Relaxed structures from a DFT study of gaseous Zn(NHMe)2; name: bis(methylamido)zinc

They can include metastable forms and fragments. An ion may have rearranged or come apart. Learned potentials proposed many of the starting structures.

The neutral form of Zn(NHMe)2 (2 C, 8 H, 2 N and 1 Zn atoms, singlet), relaxed in ωB97X-D3(BJ):
13
pbc="F F F"
Zn -0.104 0.181 0.482
C -1.716 -2.223 0.142
N -1.592 -0.83 0.536
H -2.011 -2.882 0.982
H -0.752 -2.602 -0.233
H -2.453 -2.374 -0.67
H -2.459 -0.449 0.88
C 1.834 2.016 -0.692
N 1.388 1.188 0.414
H 2.826 1.715 -1.08
H 1.896 3.09 -0.427
H 1.13 1.94 -1.536
H 2.013 1.23 1.203

The cation of Zn(NHMe)2 (2 C, 8 H, 2 N and 1 Zn atoms, charge +1, doublet), relaxed in ωB97X-D3(BJ):
13
pbc="F F F"
Zn -0.11 0.279 0.659
C -1.779 -2.064 -0.096
N -1.412 -1.051 0.856
H -1.647 -3.064 0.362
H -1.186 -1.992 -1.016
H -2.857 -1.976 -0.332
H -1.956 -1.12 1.717
C 1.96 1.771 -0.716
N 1.124 1.531 0.458
H 3.03 1.669 -0.469
H 1.796 2.784 -1.12
H 1.729 1.051 -1.513
H 1.309 2.182 1.21

The anion of Zn(NHMe)2 (2 C, 8 H, 2 N and 1 Zn atoms, charge -1, doublet), relaxed in ωB97X-D3(BJ):
13
pbc="F F F"
Zn 0.652 -0.455 0.973
C -1.733 -2.11 0.18
N -0.889 -0.963 -0.066
H -2.54 -1.953 0.935
H -1.12 -2.945 0.564
H -2.237 -2.49 -0.738
H -1.444 -0.184 -0.403
C 1.395 1.956 -0.546
N 1.477 1.273 0.729
H 2.131 1.623 -1.316
H 1.516 3.061 -0.461
H 0.398 1.792 -0.993
H 2.392 1.397 1.143
